Relaxed structures: Pnma Ni2Si(001) on Fm-3m TiC(100)

4 cells of Ni2Si(001) on 8 of TiC(100), with [1-10] along [011]; the film is strained by +4.0% and −0.9% in the plane and −1.2% along its normal. The learned potential PET-MAD placed the film on the substrate, for up to three pairs of terminations. DFT then relaxed up to 6 Å on each side of the interface, with the rest of the substrate held and the rest of the film rigid, and the same atoms of each slab alone.

The interface (48 C, 64 Ni, 32 Si and 48 Ti atoms), relaxed in r2SCAN+rVV10:
192
Lattice="-6.1178 0 0 -3.0589 -12.2356 0 0 0 38.4" pbc="T T F"
C -6.119 -9.177 6.523
C -3.06 -9.177 6.523
C -6.119 -6.118 6.523
C -3.06 -6.118 6.523
C -6.119 -3.059 6.523
C -3.06 -3.059 6.523
C -3.06 0 6.523
C -0.001 0 6.523
Ti -7.649 -10.706 6.624
Ti -4.59 -10.706 6.624
Ti -7.649 -7.647 6.624
Ti -4.59 -7.647 6.624
Ti -4.59 -4.588 6.624
Ti -1.531 -4.588 6.624
Ti -4.59 -1.529 6.624
Ti -1.531 -1.529 6.624
Ti -6.119 -12.234 8.713
Ti -3.06 -12.234 8.713
C -7.649 -10.707 8.697
C -4.59 -10.707 8.697
Ti -6.119 -9.175 8.713
Ti -3.06 -9.175 8.713
C -7.649 -7.648 8.697
C -4.59 -7.648 8.697
Ti -6.119 -6.116 8.713
Ti -3.06 -6.116 8.713
C -4.59 -4.589 8.697
C -1.531 -4.589 8.697
Ti -6.119 -3.057 8.713
Ti -3.06 -3.057 8.713
C -4.59 -1.53 8.697
C -1.531 -1.53 8.697
C -6.118 -9.178 10.85
C -3.059 -9.178 10.85
C -6.118 -6.119 10.85
C -3.059 -6.119 10.85
C -6.118 -3.06 10.85
C -3.059 -3.06 10.85
C -3.059 -0.001 10.85
C 0 -0.001 10.85
Ti -7.648 -10.704 10.857
Ti -4.589 -10.704 10.857
Ti -7.648 -7.645 10.857
Ti -4.589 -7.645 10.857
Ti -4.589 -4.586 10.857
Ti -1.531 -4.586 10.857
Ti -4.589 -1.527 10.857
Ti -1.531 -1.527 10.857
Ti -6.119 -12.233 13.009
Ti -3.065 -12.23 13.005
C -7.655 -10.696 13.014
C -4.594 -10.701 13.025
Ti -6.126 -9.174 13.012
Ti -3.062 -9.177 13.008
C -7.647 -7.649 13.035
C -4.591 -7.642 13.04
Ti -6.112 -6.12 12.996
Ti -3.06 -6.119 13.009
C -4.582 -4.591 13.006
C -1.526 -4.59 13.032
Ti -6.109 -3.055 13.008
Ti -3.058 -3.055 12.997
C -4.588 -1.531 13.021
C -1.529 -1.526 12.999
Ti -4.612 -10.706 15.149
Ti -4.59 -7.637 15.146
Ti -4.564 -4.576 15.149
Ti -1.514 -4.584 15.1
Ti -4.587 -1.531 15.132
Ti -1.521 -1.537 15.14
C -6.136 -12.229 15.173
Ti -7.668 -10.702 15.154
C -6.129 -9.166 15.213
C -3.084 -9.154 15.197
Ti -7.652 -7.64 15.161
C -6.116 -6.111 15.164
C -3.035 -6.119 15.227
C -6.114 -3.062 15.195
C -3.039 -3.066 15.157
C -0.002 -0.007 15.165
Ti -6.167 -12.231 17.243
Ti -3.152 -9.162 17.245
Ti -6.059 -6.034 17.181
C -4.537 -4.57 17.25
Ti -3.031 -3.05 17.206
C -1.515 -1.537 17.227
Ti -0.018 -0.025 17.227
C -7.697 -10.724 17.281
Ti -6.167 -9.222 17.307
Ti -3.024 -6.092 17.347
Ti -6.099 -3.037 17.319
C -4.631 -10.717 17.36
C -4.57 -1.553 17.392
C -7.624 -7.657 17.533
C -4.631 -7.587 17.59
C -1.491 -4.557 17.673
Ni -1.789 -1.293 19.039
Ni -8.258 -10.585 19.077
Ni -6.193 -7.408 19.107
Ni -4.464 -4.495 19.122
Si -4.512 -11.162 19.258
Si -4.142 -1.932 19.301
Si -8.175 -8.296 19.446
Si -6.591 -5.001 19.493
Ni -2.174 -3.643 19.647
Ni -3.945 -7.006 19.668
Ni -5.788 -0.544 20.002
Ni -6.214 -9.812 20.06
Ni -3.761 -9.431 20.621
Ni -5.776 -3.064 20.599
Ni -3.246 -0.125 20.579
Ni -1.722 -6.392 20.719
Si -3.43 -5.003 21.064
Si -7.983 -10.995 21.235
Si -5.535 -8.013 21.183
Si -1.342 -1.74 21.16
Ni -5.583 -5.618 21.567
Ni -3.446 -2.628 21.584
Ni -4.096 -11.707 21.798
Ni -7.794 -8.691 21.811
Ni -1.436 -4.083 22.214
Ni -3.654 -7.156 22.289
Ni -5.216 -1.023 22.35
Ni -5.976 -10.259 22.442
Si -5.423 -3.319 22.895
Si -3.084 -0.294 22.922
Si -3.865 -9.428 22.953
Si -7.676 -6.351 22.987
Ni -3.645 -4.746 23.318
Ni -8.262 -10.865 23.405
Ni -5.916 -7.792 23.363
Ni -1.336 -1.719 23.371
Ni -6.085 -5.171 24.129
Ni -3.795 -2.149 24.141
Ni -4.565 -11.32 24.215
Ni -2.282 -8.236 24.185
Si -6.608 -9.702 24.517
Si -4.314 -6.643 24.517
Si -2.02 -3.584 24.517
Si -5.844 -0.525 24.517
Ni -6.808 -11.962 25.196
Ni -4.514 -8.903 25.196
Ni -2.22 -5.845 25.196
Ni -6.044 -2.786 25.196
Ni -8.72 -10.432 25.771
Ni -6.426 -7.374 25.771
Ni -4.132 -4.315 25.771
Ni -1.837 -1.256 25.771
Si -4.696 -11.229 26.45
Si -2.402 -8.17 26.45
Si -6.226 -5.111 26.45
Si -3.932 -2.052 26.45
Ni -6.477 -9.786 26.792
Ni -4.183 -6.727 26.792
Ni -1.889 -3.668 26.792
Ni -5.712 -0.61 26.792
Ni -4.029 -9.343 27.622
Ni -1.735 -6.284 27.622
Ni -5.558 -3.225 27.622
Ni -3.264 -0.166 27.622
Si -8.1 -10.953 27.996
Si -5.806 -7.894 27.996
Si -3.512 -4.835 27.996
Si -1.218 -1.776 27.996
Ni -4.075 -11.752 28.648
Ni -7.899 -8.693 28.648
Ni -5.605 -5.634 28.648
Ni -3.311 -2.575 28.648
Ni -5.997 -10.228 29.176
Ni -3.703 -7.169 29.176
Ni -1.409 -4.11 29.176
Ni -5.233 -1.051 29.176
Si -3.879 -9.447 29.873
Si -7.703 -6.388 29.873
Si -5.409 -3.329 29.873
Si -3.114 -0.27 29.873
Ni -8.267 -10.842 30.301
Ni -5.973 -7.784 30.301
Ni -3.679 -4.725 30.301
Ni -1.385 -1.666 30.301
Ni -4.538 -11.353 31.07
Ni -2.244 -8.294 31.07
Ni -6.068 -5.235 31.07
Ni -3.774 -2.176 31.07
Si -6.537 -9.775 31.427
Si -4.243 -6.717 31.427
Si -1.949 -3.658 31.427
Si -5.772 -0.599 31.427
Ni -6.796 -11.989 31.927
Ni -4.502 -8.93 31.927
Ni -2.208 -5.871 31.927
Ni -6.032 -2.812 31.927

The strained slab of Pnma Ni2Si(001) alone (64 Ni and 32 Si atoms), relaxed in r2SCAN+rVV10:
96
Lattice="-6.1178 0 0 -3.0589 -12.2356 0 0 0 25.92" pbc="T T F"
Ni -8.672 -10.47 6.522
Ni -6.377 -7.411 6.523
Ni -4.082 -4.352 6.524
Ni -1.789 -1.293 6.524
Si -4.608 -11.3 6.993
Si -2.313 -8.242 6.993
Si -6.137 -5.182 6.993
Si -3.843 -2.123 6.993
Ni -6.406 -9.833 7.387
Ni -4.11 -6.775 7.386
Ni -1.817 -3.716 7.387
Ni -5.641 -0.657 7.387
Ni -4.023 -9.32 8.147
Ni -1.728 -6.262 8.147
Ni -5.552 -3.203 8.147
Ni -3.259 -0.143 8.147
Si -8.041 -10.98 8.567
Si -5.746 -7.922 8.567
Si -3.451 -4.864 8.568
Si -1.157 -1.805 8.567
Ni -4.048 -11.755 9.253
Ni -7.871 -8.695 9.253
Ni -5.577 -5.636 9.253
Ni -3.283 -2.577 9.253
Ni -5.945 -10.22 9.813
Ni -3.651 -7.162 9.813
Ni -1.357 -4.103 9.813
Ni -5.18 -1.044 9.813
Si -3.832 -9.434 10.443
Si -7.656 -6.375 10.443
Si -5.362 -3.316 10.443
Si -3.067 -0.257 10.443
Ni -8.193 -10.872 10.815
Ni -5.899 -7.814 10.815
Ni -3.605 -4.754 10.815
Ni -1.31 -1.696 10.815
Ni -4.535 -11.296 11.666
Ni -2.24 -8.237 11.666
Ni -6.064 -5.178 11.666
Ni -3.77 -2.119 11.666
Si -6.588 -9.688 11.991
Si -4.294 -6.63 11.991
Si -2 -3.571 11.991
Si -5.823 -0.512 11.991
Ni -6.788 -11.949 12.67
Ni -4.494 -8.89 12.67
Ni -2.2 -5.831 12.67
Ni -6.023 -2.772 12.67
Ni -8.7 -10.419 13.245
Ni -6.406 -7.36 13.245
Ni -4.111 -4.301 13.245
Ni -1.817 -1.242 13.245
Si -4.676 -11.216 13.924
Si -2.382 -8.157 13.924
Si -6.205 -5.098 13.924
Si -3.911 -2.039 13.924
Ni -6.456 -9.773 14.266
Ni -4.162 -6.714 14.266
Ni -1.868 -3.655 14.266
Ni -5.692 -0.596 14.266
Ni -4.009 -9.33 15.096
Ni -1.714 -6.271 15.096
Ni -5.538 -3.212 15.096
Ni -3.244 -0.153 15.096
Si -8.08 -10.939 15.47
Si -5.786 -7.88 15.47
Si -3.492 -4.822 15.47
Si -1.197 -1.763 15.47
Ni -4.055 -11.738 16.122
Ni -7.879 -8.679 16.122
Ni -5.584 -5.62 16.122
Ni -3.29 -2.562 16.122
Ni -5.977 -10.214 16.65
Ni -3.683 -7.156 16.65
Ni -1.389 -4.097 16.65
Ni -5.212 -1.038 16.65
Si -3.859 -9.434 17.348
Si -7.682 -6.375 17.348
Si -5.388 -3.316 17.348
Si -3.094 -0.257 17.348
Ni -8.247 -10.829 17.775
Ni -5.953 -7.77 17.775
Ni -3.659 -4.711 17.775
Ni -1.365 -1.652 17.775
Ni -4.518 -11.34 18.544
Ni -2.224 -8.281 18.544
Ni -6.047 -5.222 18.544
Ni -3.753 -2.163 18.544
Si -6.517 -9.762 18.901
Si -4.222 -6.703 18.901
Si -1.928 -3.644 18.901
Si -5.752 -0.586 18.901
Ni -6.776 -11.976 19.401
Ni -4.482 -8.917 19.401
Ni -2.188 -5.858 19.401
Ni -6.011 -2.799 19.401

The interface (48 C, 64 Ni, 32 Si and 48 Ti atoms), relaxed in r2SCAN+rVV10:
192
Lattice="-6.1178 0 0 -3.0589 -12.2356 0 0 0 38.4" pbc="T T F"
C -6.119 -9.177 6.633
C -3.06 -9.177 6.633
C -6.119 -6.118 6.633
C -3.06 -6.118 6.633
C -6.119 -3.059 6.633
C -3.06 -3.059 6.633
C -3.06 0 6.633
C -0.001 0 6.633
Ti -7.649 -10.706 6.733
Ti -4.59 -10.706 6.733
Ti -7.649 -7.647 6.733
Ti -4.59 -7.647 6.733
Ti -4.59 -4.588 6.733
Ti -1.531 -4.588 6.733
Ti -4.59 -1.529 6.733
Ti -1.531 -1.529 6.733
Ti -6.119 -12.234 8.822
Ti -3.06 -12.234 8.822
C -7.649 -10.707 8.806
C -4.59 -10.707 8.806
Ti -6.119 -9.175 8.822
Ti -3.06 -9.175 8.822
C -7.649 -7.648 8.806
C -4.59 -7.648 8.806
Ti -6.119 -6.116 8.822
Ti -3.06 -6.116 8.822
C -4.59 -4.589 8.806
C -1.531 -4.589 8.806
Ti -6.119 -3.057 8.822
Ti -3.06 -3.057 8.822
C -4.59 -1.53 8.806
C -1.531 -1.53 8.806
Ti -7.648 -10.704 10.967
Ti -4.589 -10.704 10.967
C -6.118 -9.178 10.959
C -3.059 -9.178 10.959
Ti -7.648 -7.645 10.967
Ti -4.589 -7.645 10.967
C -6.118 -6.119 10.959
C -3.059 -6.119 10.959
Ti -4.589 -4.586 10.967
Ti -1.531 -4.586 10.967
C -6.118 -3.06 10.959
C -3.059 -3.06 10.959
Ti -4.589 -1.527 10.967
Ti -1.531 -1.527 10.967
C -3.059 -0.001 10.959
C 0 -0.001 10.959
Ti -6.118 -12.233 13.114
Ti -3.065 -12.233 13.116
C -7.651 -10.7 13.126
C -4.591 -10.704 13.117
Ti -6.121 -9.174 13.12
Ti -3.057 -9.174 13.122
C -7.646 -7.644 13.125
C -4.587 -7.643 13.147
Ti -6.119 -6.117 13.123
Ti -3.056 -6.117 13.12
C -4.589 -4.588 13.126
C -1.529 -4.592 13.138
Ti -6.119 -3.062 13.114
Ti -3.062 -3.061 13.117
C -4.592 -1.533 13.127
C -1.532 -1.531 13.122
Ti -7.665 -10.708 15.248
Ti -4.593 -1.53 15.247
Ti -1.54 -1.536 15.244
C -6.124 -12.231 15.271
Ti -4.583 -10.693 15.258
C -6.115 -9.173 15.29
C -3.065 -9.162 15.303
Ti -7.637 -7.642 15.278
Ti -4.587 -7.645 15.255
C -6.1 -6.117 15.327
C -3.054 -6.118 15.298
Ti -4.588 -4.597 15.265
Ti -1.526 -4.589 15.267
C -6.125 -3.065 15.29
C -3.066 -3.06 15.291
C -0.004 -0.011 15.277
Ti -6.099 -12.203 17.315
Ti -0.019 -0.047 17.345
C -7.67 -10.707 17.424
C -4.602 -10.722 17.387
Ti -6.143 -9.216 17.358
Ti -3.056 -9.147 17.395
C -7.623 -7.652 17.414
Ti -6.092 -6.115 17.434
Ti -2.998 -6.094 17.366
C -4.583 -4.571 17.437
Ti -6.148 -3.081 17.362
Ti -3.084 -3.037 17.357
C -1.545 -1.539 17.436
C -1.531 -4.588 17.511
C -4.599 -1.527 17.471
C -4.544 -7.628 17.656
Si -8.169 -10.913 19.255
Ni -4.357 -10.619 19.25
Ni -7.304 -7.621 19.261
Si -4.378 -4.562 19.315
Si -1.762 -1.683 19.336
Ni -4.043 -1.023 19.271
Si -5.1 -8.314 19.522
Ni -1.813 -4.478 19.457
Ni -3.655 -6.697 19.658
Ni -5.758 -2.665 19.717
Ni -6.557 -10.001 20.318
Ni -6.113 -0.486 20.289
Ni -2.846 -8.895 20.386
Ni -5.93 -5.934 20.474
Ni -3.523 -2.887 20.628
Ni -5.219 -12.193 20.924
Si -1.984 -6.691 21.188
Si -5.768 -3.922 21.428
Si -4.6 -9.825 21.504
Si -4.171 -0.289 21.524
Ni -8.692 -10.866 21.645
Ni -6.209 -8.061 21.637
Ni -3.774 -5.204 21.635
Ni -1.37 -2.335 21.577
Ni -3.746 -7.748 22.421
Ni -1.436 -4.796 22.404
Ni -5.196 -1.968 22.47
Ni -6.31 -10.693 22.642
Si -7.936 -9.135 22.78
Si -5.463 -6.299 22.832
Si -3.128 -3.302 22.849
Si -0.784 -0.331 22.751
Ni -2.945 -1.006 23.377
Ni -7.584 -7.04 23.502
Ni -3.821 -10.193 23.601
Ni -5.271 -4.165 23.611
Ni -8.045 -11.836 24.015
Ni -5.707 -8.631 24.053
Ni -3.384 -5.647 24.104
Ni -1.095 -2.6 24.083
Si -5.881 -10.965 24.758
Si -3.587 -7.907 24.758
Si -1.293 -4.848 24.758
Si -5.117 -1.789 24.758
Ni -7.923 -9.35 25.102
Ni -5.629 -6.291 25.102
Ni -3.335 -3.232 25.102
Ni -1.041 -0.173 25.102
Ni -4.262 -9.778 25.939
Ni -1.968 -6.72 25.939
Ni -5.792 -3.661 25.939
Ni -3.498 -0.602 25.939
Si -8.598 -11.221 26.283
Si -6.304 -8.162 26.283
Si -4.01 -5.103 26.283
Si -1.716 -2.045 26.283
Ni -6.504 -10.423 26.961
Ni -4.21 -7.364 26.961
Ni -1.916 -4.305 26.961
Ni -5.739 -1.246 26.961
Ni -4.596 -11.954 27.489
Ni -2.302 -8.895 27.489
Ni -6.126 -5.836 27.489
Ni -3.832 -2.777 27.489
Si -4.362 -9.725 28.244
Si -2.068 -6.666 28.244
Si -5.892 -3.607 28.244
Si -3.598 -0.548 28.244
Ni -8.463 -11.302 28.541
Ni -6.169 -8.243 28.541
Ni -3.875 -5.184 28.541
Ni -1.581 -2.125 28.541
Ni -6.003 -10.882 29.358
Ni -3.709 -7.823 29.358
Ni -1.415 -4.764 29.358
Ni -5.238 -1.706 29.358
Si -7.821 -9.393 29.671
Si -5.527 -6.335 29.671
Si -3.232 -3.276 29.671
Si -0.938 -0.217 29.671
Ni -3.79 -10.217 30.559
Ni -7.614 -7.159 30.559
Ni -5.32 -4.1 30.559
Ni -3.026 -1.041 30.559
Ni -7.959 -11.767 30.922
Ni -5.665 -8.708 30.922
Ni -3.371 -5.649 30.922
Ni -1.077 -2.59 30.922
Si -5.882 -10.964 31.63
Si -3.588 -7.905 31.63
Si -1.294 -4.847 31.63
Si -5.117 -1.788 31.63
Ni -7.87 -9.411 31.826
Ni -5.576 -6.352 31.826
Ni -3.282 -3.293 31.826
Ni -0.988 -0.234 31.826

The strained slab of Pnma Ni2Si(001) alone (64 Ni and 32 Si atoms), relaxed in r2SCAN+rVV10:
96
Lattice="-6.1178 0 0 -3.0589 -12.2356 0 0 0 25.92" pbc="T T F"
Ni -4.254 -9.751 6.635
Ni -1.961 -6.691 6.635
Ni -5.784 -3.633 6.635
Ni -3.49 -0.574 6.635
Si -8.563 -11.245 6.845
Si -6.27 -8.186 6.845
Si -3.975 -5.127 6.845
Si -1.681 -2.068 6.845
Ni -6.489 -10.435 7.521
Ni -4.195 -7.377 7.521
Ni -1.901 -4.318 7.521
Ni -5.724 -1.259 7.521
Ni -4.538 -11.981 7.917
Ni -2.244 -8.922 7.917
Ni -6.067 -5.863 7.916
Ni -3.773 -2.804 7.917
Si -4.381 -9.7 8.786
Si -2.087 -6.641 8.786
Si -5.911 -3.582 8.786
Si -3.617 -0.524 8.787
Ni -8.478 -11.293 9.122
Ni -6.184 -8.234 9.122
Ni -3.89 -5.175 9.122
Ni -1.596 -2.116 9.123
Ni -6.03 -10.853 9.919
Ni -3.736 -7.793 9.919
Ni -1.442 -4.735 9.919
Ni -5.266 -1.676 9.919
Si -7.822 -9.392 10.246
Si -5.528 -6.333 10.246
Si -3.233 -3.274 10.246
Si -0.94 -0.215 10.246
Ni -3.783 -10.213 10.954
Ni -7.607 -7.154 10.954
Ni -5.313 -4.095 10.954
Ni -3.019 -1.036 10.954
Ni -7.993 -11.744 11.538
Ni -5.699 -8.686 11.538
Ni -3.404 -5.627 11.538
Ni -1.11 -2.568 11.538
Si -5.902 -10.944 12.197
Si -3.608 -7.885 12.197
Si -1.313 -4.827 12.197
Si -5.137 -1.768 12.197
Ni -7.944 -9.328 12.541
Ni -5.65 -6.269 12.541
Ni -3.355 -3.211 12.541
Ni -1.061 -0.152 12.541
Ni -4.283 -9.757 13.379
Ni -1.989 -6.698 13.379
Ni -5.813 -3.639 13.379
Ni -3.518 -0.581 13.379
Si -8.619 -11.2 13.722
Si -6.325 -8.141 13.722
Si -4.03 -5.082 13.722
Si -1.736 -2.023 13.722
Ni -6.525 -10.402 14.401
Ni -4.231 -7.343 14.401
Ni -1.936 -4.284 14.401
Ni -5.76 -1.225 14.401
Ni -4.617 -11.933 14.929
Ni -2.323 -8.874 14.929
Ni -6.146 -5.815 14.929
Ni -3.852 -2.756 14.929
Si -4.383 -9.704 15.683
Si -2.089 -6.645 15.683
Si -5.912 -3.586 15.683
Si -3.618 -0.527 15.683
Ni -8.484 -11.281 15.98
Ni -6.19 -8.222 15.98
Ni -3.896 -5.163 15.98
Ni -1.602 -2.104 15.98
Ni -6.024 -10.861 16.798
Ni -3.729 -7.802 16.798
Ni -1.435 -4.743 16.798
Ni -5.259 -1.685 16.798
Si -7.841 -9.372 17.11
Si -5.547 -6.314 17.11
Si -3.253 -3.255 17.11
Si -0.959 -0.196 17.11
Ni -3.811 -10.196 17.999
Ni -7.635 -7.137 17.999
Ni -5.34 -4.079 17.999
Ni -3.046 -1.02 17.999
Ni -7.98 -11.745 18.361
Ni -5.686 -8.687 18.361
Ni -3.392 -5.628 18.361
Ni -1.097 -2.569 18.361
Si -5.902 -10.943 19.07
Si -3.608 -7.884 19.07
Si -1.314 -4.825 19.07
Si -5.138 -1.767 19.07
Ni -7.891 -9.39 19.266
Ni -5.597 -6.331 19.266
Ni -3.302 -3.272 19.266
Ni -1.008 -0.213 19.266

The interface (48 C, 64 Ni, 32 Si and 48 Ti atoms), relaxed in r2SCAN+rVV10:
192
Lattice="-6.1178 0 0 -3.0589 -12.2356 0 0 0 38.4" pbc="T T F"
C -6.119 -9.177 6.536
C -3.06 -9.177 6.536
C -6.119 -6.118 6.536
C -3.06 -6.118 6.536
C -6.119 -3.059 6.536
C -3.06 -3.059 6.536
C -3.06 0 6.536
C -0.001 0 6.536
Ti -7.649 -10.706 6.637
Ti -4.59 -10.706 6.637
Ti -7.649 -7.647 6.637
Ti -4.59 -7.647 6.637
Ti -4.59 -4.588 6.637
Ti -1.531 -4.588 6.637
Ti -4.59 -1.529 6.637
Ti -1.531 -1.529 6.637
Ti -6.119 -12.234 8.726
Ti -3.06 -12.234 8.726
C -7.649 -10.707 8.709
C -4.59 -10.707 8.709
Ti -6.119 -9.175 8.726
Ti -3.06 -9.175 8.726
C -7.649 -7.648 8.709
C -4.59 -7.648 8.709
Ti -6.119 -6.116 8.726
Ti -3.06 -6.116 8.726
C -4.59 -4.589 8.709
C -1.531 -4.589 8.709
Ti -6.119 -3.057 8.726
Ti -3.06 -3.057 8.726
C -4.59 -1.53 8.709
C -1.531 -1.53 8.709
Ti -7.648 -10.704 10.87
Ti -4.589 -10.704 10.87
C -6.118 -9.178 10.862
C -3.059 -9.178 10.862
Ti -7.648 -7.645 10.87
Ti -4.589 -7.645 10.87
C -6.118 -6.119 10.862
C -3.059 -6.119 10.862
Ti -4.589 -4.586 10.87
Ti -1.531 -4.586 10.87
C -6.118 -3.06 10.862
C -3.059 -3.06 10.862
Ti -4.589 -1.527 10.87
Ti -1.531 -1.527 10.87
C -3.059 -0.001 10.862
C 0 -0.001 10.862
Ti -3.059 -12.232 13.021
C -7.645 -10.703 13.036
C -4.588 -10.704 13.02
Ti -6.118 -9.178 13.021
Ti -3.06 -9.176 13.015
C -7.648 -7.642 13.026
C -4.588 -7.645 13.046
Ti -6.122 -6.114 13.016
Ti -3.057 -6.114 13.024
C -4.589 -4.585 13.037
C -1.53 -4.59 13.035
Ti -6.114 -3.063 13.021
Ti -3.062 -3.058 13.018
C -4.586 -1.533 13.027
C -1.53 -1.527 13.035
Ti -3.056 0.001 13.014
Ti -7.635 -10.699 15.144
Ti -4.59 -7.642 15.136
Ti -1.51 -1.525 15.143
Ti -4.589 -10.694 15.17
C -6.106 -9.165 15.208
C -3.057 -9.174 15.195
Ti -7.652 -7.65 15.156
C -6.111 -6.119 15.192
C -3.075 -6.124 15.219
Ti -4.575 -4.596 15.174
Ti -1.544 -4.587 15.166
C -6.121 -3.063 15.2
C -3.051 -3.061 15.199
Ti -4.599 -1.538 15.162
C -6.107 -0.001 15.188
C -3.061 -0.001 15.186
Ti -3.027 -9.195 17.245
Ti -6.172 -6.101 17.217
Ti -3.069 -0.033 17.212
Ti -9.153 -12.224 17.262
C -4.583 -10.719 17.282
Ti -6.106 -9.149 17.311
C -7.649 -7.652 17.306
Ti -3.04 -6.167 17.329
Ti -6.135 -3.092 17.268
Ti -3.03 -3.015 17.251
C -4.581 -1.543 17.34
C -7.654 -10.688 17.403
C -4.593 -4.581 17.412
C -1.517 -4.615 17.375
C -1.529 -1.52 17.388
C -4.596 -7.63 17.641
Ni -4.896 -11.064 19.099
Si -4.098 -4.256 19.2
Ni -4.929 -1.954 19.235
Si -1.116 -1.182 19.248
Si -7.271 -10.603 19.254
Ni -1.711 -4.876 19.284
Si -5.372 -7.09 19.439
Ni -3.628 -8.349 19.464
Ni -8.796 -11.844 20.234
Ni -2.516 -2.617 20.199
Ni -6.119 -8.996 20.29
Si -7.854 -7.156 20.354
Ni -3.649 -5.997 20.471
Si -6.507 -3.46 20.495
Si -3.823 -0.746 20.698
Si -4.247 -10.116 20.897
Ni -6.12 -5.758 21.093
Ni -8.344 -9.272 21.179
Ni -4.4 -3.555 21.281
Ni -1.742 -0.238 21.284
Ni -2.116 -4.612 21.838
Ni -6.693 -10.939 21.898
Ni -4.471 -7.863 21.883
Ni -5.827 -1.606 21.871
Si -8.847 -11.572 22.542
Si -1.869 -2.406 22.497
Si -6.548 -8.561 22.562
Si -4.245 -5.479 22.601
Ni -2.225 -7.015 22.732
Ni -6.106 -3.953 22.93
Ni -3.639 -0.998 22.943
Ni -4.517 -10.123 23.034
Ni -8.169 -9.701 23.725
Ni -5.91 -6.634 23.672
Ni -3.546 -3.54 23.697
Ni -1.24 -0.52 23.737
Si -6.109 -11.335 24.123
Si -3.781 -8.202 24.094
Si -1.542 -5.191 24.069
Si -5.325 -2.127 24.094
Ni -8.209 -12.091 24.764
Ni -5.915 -9.033 24.764
Ni -3.621 -5.974 24.764
Ni -1.327 -2.915 24.764
Ni -4.005 -10.563 25.336
Ni -7.828 -7.504 25.336
Ni -5.534 -4.445 25.336
Ni -3.24 -1.386 25.336
Si -8.03 -9.763 26.017
Si -5.736 -6.704 26.017
Si -3.442 -3.645 26.017
Si -1.147 -0.586 26.017
Ni -6.248 -11.206 26.36
Ni -3.954 -8.147 26.36
Ni -1.66 -5.088 26.36
Ni -5.484 -2.029 26.36
Ni -8.696 -11.651 27.193
Ni -6.402 -8.592 27.193
Ni -4.108 -5.534 27.193
Ni -1.814 -2.475 27.193
Si -4.615 -10.048 27.505
Si -2.32 -6.989 27.505
Si -6.144 -3.93 27.505
Si -3.85 -0.871 27.505
Ni -2.509 -9.255 28.229
Ni -6.332 -6.196 28.229
Ni -4.038 -3.137 28.229
Ni -1.744 -0.079 28.229
Ni -6.723 -10.787 28.794
Ni -4.429 -7.728 28.794
Ni -2.135 -4.669 28.794
Ni -5.959 -1.61 28.794
Si -8.832 -11.574 29.462
Si -6.538 -8.515 29.462
Si -4.244 -5.457 29.462
Si -1.949 -2.398 29.462
Ni -4.466 -10.123 29.714
Ni -2.172 -7.064 29.714
Ni -5.995 -4.005 29.714
Ni -3.701 -0.946 29.714
Ni -8.111 -9.728 30.694
Ni -5.817 -6.669 30.694
Ni -3.523 -3.61 30.694
Ni -1.229 -0.551 30.694
Si -6.053 -11.345 31.171
Si -3.759 -8.286 31.171
Si -1.464 -5.227 31.171
Si -5.288 -2.168 31.171
Ni -8.167 -12.124 31.526
Ni -5.873 -9.065 31.526
Ni -3.578 -6.006 31.526
Ni -1.284 -2.947 31.526
Ni -3.947 -10.625 31.924
Ni -7.771 -7.566 31.924
Ni -5.477 -4.507 31.924
Ni -3.182 -1.448 31.924
